Relaxed surfaces of Bi3ZrIr4O14 (R-3m)

Miller indices refer to the conventional cell with roughly a = 7.2 Å, c = 17.8 Å. A slab's termination, or an adsorbate's site, needn't be the most stable one. Unless it was free, the lattice is the bulk crystal's, which may come from another functional.

A (10-11) slab (6 Bi, 8 Ir, 28 O and 2 Zr atoms, net moment 1.1 μB), relaxed in r2SCAN with the first 19 atoms held:
44
Lattice="7.2234 0 0 -3.6117 6.2795 0 0 0 25.4523" pbc="T T F"
O 3.612 4.031 10.402
Ir 0 2.101 11.082
Zr 3.612 2.101 11.082
Bi -1.806 5.241 11.082
Bi 1.806 5.241 11.082
O 3.612 0.171 11.761
O -1.613 2.888 12.028
O 1.613 2.888 12.028
O 0 0.358 12.052
O 3.612 2.463 13.401
O -2.097 5.05 13.538
O 2.097 5.05 13.538
Ir 0 0 14.032
Bi 3.612 0 14.032
Ir -1.806 3.14 14.032
Ir 1.806 3.14 14.032
O 1.515 1.23 14.526
O 5.709 1.23 14.526
O 0 3.816 14.664
O 0 0.396 7.69
O -1.47 2.938 7.736
O 1.47 2.938 7.736
Bi 3.612 4.111 8.058
Ir 1.736 1.073 8.263
Ir 5.488 1.073 8.263
Ir 0 4.113 8.26
O -1.58 5.374 8.715
O 1.58 5.374 8.715
O 3.612 1.808 8.834
O 1.635 1.286 10.196
O 5.589 1.286 10.196
O 0 3.872 10.184
O 2.065 3.337 15.983
O 5.158 3.337 15.983
O 3.612 5.894 15.978
O 3.612 0.001 16.201
Ir 3.612 4.162 16.931
Zr 0 4.268 16.991
Bi 1.801 1.128 17.069
Bi 5.423 1.128 17.069
O 0 2.385 17.688
O -1.821 4.984 17.779
O 1.821 4.984 17.779
O 3.612 2.425 17.862

A (11-20) slab (9 Bi, 12 Ir, 42 O and 3 Zr atoms, net moment 1.5 μB), relaxed in r2SCAN:
66
Lattice="7.244 0 0 0.0413 10.2299 0 0 0 26.4172" pbc="T T F"
O 0.321 1.245 7.608
Bi 5.194 2.583 7.78
O 3.46 1.175 7.883
Ir 1.802 2.494 7.974
O 0.521 3.898 8.131
O 3.313 3.784 8.17
Bi 0.134 10.186 9.349
O 5.462 1.34 9.518
O 5.471 4.15 9.536
O 2.134 9.058 9.463
O 5.165 8.78 9.588
O 1.782 1.584 9.681
Ir 0.097 4.994 9.654
Ir 3.603 5.035 9.666
O 1.831 5.868 9.651
Zr 3.749 10.225 9.707
O 3.91 6.446 11.09
O 3.361 3.828 11.154
O 6.88 6.302 11.19
Bi 1.859 7.698 11.215
O 0.321 3.91 11.27
Bi 5.566 2.525 11.425
Ir 1.827 2.572 11.417
Ir 5.408 7.745 11.377
O 3.322 1.198 11.58
O 0.319 1.269 11.702
O 3.89 9.004 11.668
O 6.912 8.96 11.705
O 5.412 0.807 13.209
O 1.843 3.486 13.209
O 5.61 4.013 13.209
Bi 3.54 5.123 13.209
Zr 7.104 5.413 13.209
O 1.669 6.343 13.209
O 5.565 6.877 13.209
O 1.827 9.397 13.209
Ir 3.62 10.226 13.209
Ir 7.269 10.193 13.209
O 0.319 1.269 14.716
O 3.89 9.004 14.75
O 6.912 8.96 14.713
O 3.322 1.198 14.837
Bi 5.566 2.525 14.993
Ir 1.827 2.572 15
Ir 5.408 7.745 15.04
O 0.321 3.91 15.147
O 6.88 6.302 15.227
Bi 1.859 7.698 15.203
O 3.361 3.828 15.264
O 3.91 6.446 15.327
O 1.782 1.584 16.736
Zr 3.749 10.225 16.71
Ir 0.097 4.994 16.764
Ir 3.603 5.035 16.752
O 1.831 5.868 16.766
O 5.165 8.78 16.83
O 5.462 1.34 16.899
O 5.471 4.15 16.882
O 2.134 9.058 16.954
Bi 0.134 10.186 17.068
O 3.313 3.784 18.247
O 0.521 3.898 18.286
Ir 1.802 2.494 18.443
O 3.46 1.175 18.534
Bi 5.194 2.583 18.637
O 0.321 1.245 18.809

A (21-31) slab (15 Bi, 20 Ir, 70 O and 5 Zr atoms, net moment 2.8 μB), relaxed in r2SCAN with the first 42 atoms held:
110
Lattice="7.244 0 0 -3.5601 15.7642 0 0 0 26.4967" pbc="T T F"
O -1.78 10.792 11.195
Ir 1.821 2.076 11.391
Bi 5.443 2.076 11.391
Ir 0.041 9.958 11.391
Ir 3.663 9.958 11.391
O 1.862 9.124 11.588
O 3.308 0.789 11.892
O 0.311 0.907 11.966
O 5.586 6.575 12.187
O 1.694 6.126 12.293
O 0.376 14.236 12.437
Zr 0.021 4.979 12.563
Bi 3.643 4.979 12.563
O 0.352 11.559 12.571
Bi -1.759 12.861 12.563
Ir 1.863 12.861 12.563
O 3.373 14.163 12.556
O 3.349 11.486 12.689
O 5.591 3.832 12.833
O 1.699 3.382 12.939
O -0.269 9.051 13.161
O 3.977 9.169 13.234
O 5.423 0.834 13.539
Ir 0 0 13.735
Ir 3.622 0 13.735
Ir -1.78 7.882 13.735
Bi 1.842 7.882 13.735
O -1.739 14.93 13.931
O -0.293 6.595 14.236
O 3.953 6.713 14.309
O 1.985 12.382 14.531
O -1.908 11.932 14.637
O 0.335 4.278 14.781
O 0.311 1.601 14.914
Ir 1.821 2.903 14.907
Bi 5.443 2.903 14.907
O 3.332 4.205 14.9
Bi 0.041 10.785 14.907
Zr 3.663 10.785 14.907
O 3.308 1.528 15.033
O 1.99 9.639 15.177
O -1.902 9.189 15.283
O -1.992 10.299 7.495
O 1.96 10.623 7.539
Bi 5.148 1.331 7.797
Bi 0.283 9.299 7.788
O 3.288 2.602 7.906
O 0.478 2.7 7.867
O 3.358 0.012 8.034
O 0.308 0.055 8.023
Ir 1.76 1.314 8.05
O 2.036 7.947 8.07
Zr 3.813 9.063 8.205
O 5.137 7.564 8.259
O 3.405 13.121 8.578
O 0.393 13.219 8.551
O 1.81 4.928 8.909
Bi -1.823 11.957 8.886
Ir 0.064 4.09 9.116
Ir 3.582 4.114 9.132
Ir 1.897 11.986 9.06
O 5.441 3.22 9.207
O 3.4 10.728 9.582
O 0.377 10.762 9.571
O 5.282 0.415 9.753
O 1.946 0.77 9.886
Zr 0.119 14.724 9.887
Bi 1.762 6.988 10.031
Bi 3.684 14.874 9.981
Ir 5.437 7.051 10.218
O -0.301 8.377 10.154
O 3.942 8.384 10.211
O 3.925 5.753 10.266
O -0.333 5.654 10.353
O -1.607 13.821 10.448
O 1.731 13.287 10.601
O 3.347 3.257 10.86
O 0.301 3.36 10.918
O 0.334 14.892 15.5
O 3.356 14.899 15.503
O 1.849 6.676 15.88
Ir 0.049 5.809 16.053
Ir 3.653 5.794 16.089
Ir 1.848 13.747 16.103
Bi -1.719 13.834 16.18
O 5.492 4.95 16.34
O 3.353 12.448 16.55
O 0.323 12.574 16.618
O 1.776 2.32 16.784
O 5.437 2.234 17.068
Ir -1.769 8.649 17.134
O 3.868 9.955 17.054
Zr 3.681 0.87 17.22
O -0.269 7.414 17.167
O 3.982 7.407 17.169
O -0.167 9.901 17.167
Bi 0.016 0.808 17.426
Bi 1.874 8.48 17.523
O 1.603 15.242 17.578
O -1.501 15.471 17.583
O 0.43 4.832 17.755
O 3.276 4.843 17.786
Ir 1.943 3.575 18.222
Ir 0.048 11.522 18.221
Ir 3.684 11.517 18.206
O -1.771 12.306 18.215
Bi 5.782 3.892 18.435
O 1.867 10.742 18.404
O 3.323 2.218 18.705
O 0.276 2.553 18.869

A (20-25) slab (15 Bi, 20 Ir, 70 O and 5 Zr atoms, net moment 7.3 μB), relaxed in r2SCAN with the first 48 atoms held:
110
Lattice="7.2234 0 0 -3.6117 15.7809 0 0 0 28.6237" pbc="T T F"
O 3.612 11.291 11.732
O 1.613 3.62 11.982
O 5.61 3.62 11.982
O 0 13.747 12.196
O 3.612 14.03 12.395
O 2.097 6.19 12.574
O 5.126 6.19 12.574
Bi 0 7.515 12.573
Ir 3.612 7.515 12.573
O 2.097 8.84 12.572
O 5.126 8.84 12.572
Bi -1.806 15.405 12.573
Bi 1.806 15.405 12.573
O 3.612 1 12.751
O 0 1.283 12.95
O -1.613 11.41 13.164
O 1.613 11.41 13.164
O 3.612 3.74 13.414
Ir 1.806 4.603 13.747
Ir 5.418 4.603 13.747
Ir 0 12.494 13.747
Zr 3.612 12.494 13.747
O 0 5.467 14.08
O -1.613 13.577 14.33
O 1.613 13.577 14.33
O 3.612 7.923 14.544
O 0 8.206 14.743
O 1.515 0.366 14.922
O 5.709 0.366 14.922
Ir 0 1.691 14.921
Bi 3.612 1.691 14.921
O 1.515 3.016 14.92
O 5.709 3.016 14.92
Bi -1.806 9.582 14.921
Bi 1.806 9.582 14.921
O 3.612 10.957 15.099
O 0 11.24 15.298
O 1.998 5.586 15.512
O 5.225 5.586 15.512
O 3.612 13.696 15.762
Zr 0 6.67 16.095
Ir 3.612 6.67 16.095
Ir -1.806 14.56 16.095
Ir 1.806 14.56 16.095
O 0 15.423 16.428
O 1.998 7.753 16.678
O 5.225 7.753 16.678
O 0 2.099 16.892
O 3.612 9.377 7.549
O 0 9.712 7.775
Bi -1.729 11.197 7.987
Bi 1.729 11.197 7.987
O 3.612 12.432 8.203
O 0 12.71 8.318
O 1.811 7.263 8.626
O 5.412 7.263 8.626
Ir 3.612 8.331 9.045
Zr 0 8.262 9.098
O -2.072 9.516 9.622
O 2.072 9.516 9.622
O 3.612 3.832 9.938
O 0 3.865 9.908
Bi 1.786 5.31 10.118
Bi 5.437 5.31 10.118
Bi 3.612 13.337 10.124
O -1.511 11.931 10.181
O 1.511 11.931 10.181
Ir 0 13.303 10.247
O -1.491 14.522 10.289
O 1.491 14.522 10.289
O 0 6.647 10.571
O 3.612 7.165 10.637
O 1.581 1.444 10.938
O 5.643 1.444 10.938
O 0 9.535 11.066
Ir 0 2.468 11.385
Ir -1.822 10.408 11.408
Ir 1.822 10.408 11.408
Zr 3.612 2.672 11.5
Ir 0 11.719 17.14
O 3.612 2.183 17.197
Bi 1.737 3.635 17.244
Bi 5.486 3.635 17.244
O -1.574 10.385 17.158
O 1.574 10.385 17.158
O -1.481 12.977 17.231
O 1.481 12.977 17.231
Bi 3.612 11.8 17.326
O 0 5.227 17.679
O 3.612 5.428 17.694
O -1.964 15.587 17.821
O 1.964 15.587 17.821
O 0 7.888 18.073
Ir -1.864 8.763 18.326
Ir 1.864 8.763 18.326
Zr 3.612 0.577 18.432
O 3.612 9.597 18.611
Ir 0 0.384 18.84
O 2.127 7.281 19.528
O 5.096 7.281 19.528
Ir 3.612 6.012 19.575
Bi 0 6.023 19.712
O 1.526 0.932 19.91
O 5.697 0.932 19.91
O 3.612 2.181 19.867
Ir 1.795 2.872 19.957
Ir 5.428 2.872 19.957
O 2.138 4.789 19.997
O 5.085 4.789 19.997
O 0 3.489 20.12
